Relaxed crystal structures

K11LiMn4O16 (I-42m), relaxed in r2SCAN+U:
{"group": "I-42m", "cell": {"a": 7.875, "c": 17.193}, "sites": [["K", "2a", 0, 0, 0], ["K", "4c", 0, 0.5, 0], ["K", "4d", 0, 0.5, 0.25], ["K", "4e", 0, 0, 0.2122], ["K", "8i", 0.1969, 0.1969, 0.3777], ["Li", "2b", 0, 0, 0.5], ["Mn", "8i", 0.2415, 0.2415, 0.1253], ["O", "8i", 0.1429, 0.1429, 0.561], ["O", "8i", 0.2096, 0.2096, 0.7187], ["O", "16j", 0.0315, 0.2769, 0.1129]]}

Mg4Mn2HfO8 (I4/mmm), relaxed in r2SCAN+U:
{"group": "I4/mmm", "cell": {"a": 6.161, "c": 8.728}, "sites": [["Hf", "2a", 0, 0, 0], ["Mn", "4c", 0, 0.5, 0], ["Mg", "8f", 0.25, 0.25, 0.25], ["O", "4d", 0, 0.5, 0.25], ["O", "4e", 0, 0, 0.2365], ["O", "8h", 0.2366, 0.2366, 0]]}

Mg4Mn2TiO8 (I4/mmm), relaxed in r2SCAN+U:
{"group": "I4/mmm", "cell": {"a": 6.086, "c": 8.584}, "sites": [["Ti", "2a", 0, 0, 0], ["Mn", "4c", 0, 0.5, 0], ["Mg", "8f", 0.25, 0.25, 0.25], ["O", "4d", 0, 0.5, 0.25], ["O", "4e", 0, 0, 0.2301], ["O", "8h", 0.2281, 0.2281, 0]]}

Mg4Mn2SiO8 (I4/mmm), relaxed in r2SCAN+U:
{"group": "I4/mmm", "cell": {"a": 6.008, "c": 8.487}, "sites": [["Si", "2a", 0, 0, 0], ["Mn", "4c", 0, 0.5, 0], ["Mg", "8f", 0.25, 0.25, 0.25], ["O", "4d", 0, 0.5, 0.25], ["O", "4e", 0, 0, 0.2182], ["O", "8h", 0.2128, 0.2128, 0]]}

Mg12Mn2GeO16 (I4/mmm), relaxed in r2SCAN+U:
{"group": "I4/mmm", "cell": {"a": 6.011, "c": 16.882}, "sites": [["Ge", "2a", 0, 0, 0], ["Mn", "4c", 0, 0.5, 0], ["Mg", "16m", 0.2583, 0.2583, 0.125], ["Mg", "4e", 0, 0, 0.2489], ["Mg", "4d", 0, 0.5, 0.25], ["O", "8h", 0.2203, 0.2203, 0], ["O", "4e", 0, 0, 0.1195], ["O", "4e", 0, 0, 0.3696], ["O", "8g", 0, 0.5, 0.1279], ["O", "8f", 0.25, 0.25, 0.25]]}
